Relaxed crystal structures

MnV2O6 (P42/mnm), relaxed in r2SCAN:
{"group": "P4_2/mnm", "cell": {"a": 4.458, "c": 8.7}, "sites": [["Mn", "2a", 0, 0, 0], ["V", "4e", 0, 0, 0.3347], ["O", "4f", 0.3026, 0.3026, 0], ["O", "8j", 0.3031, 0.3031, 0.3338]]}
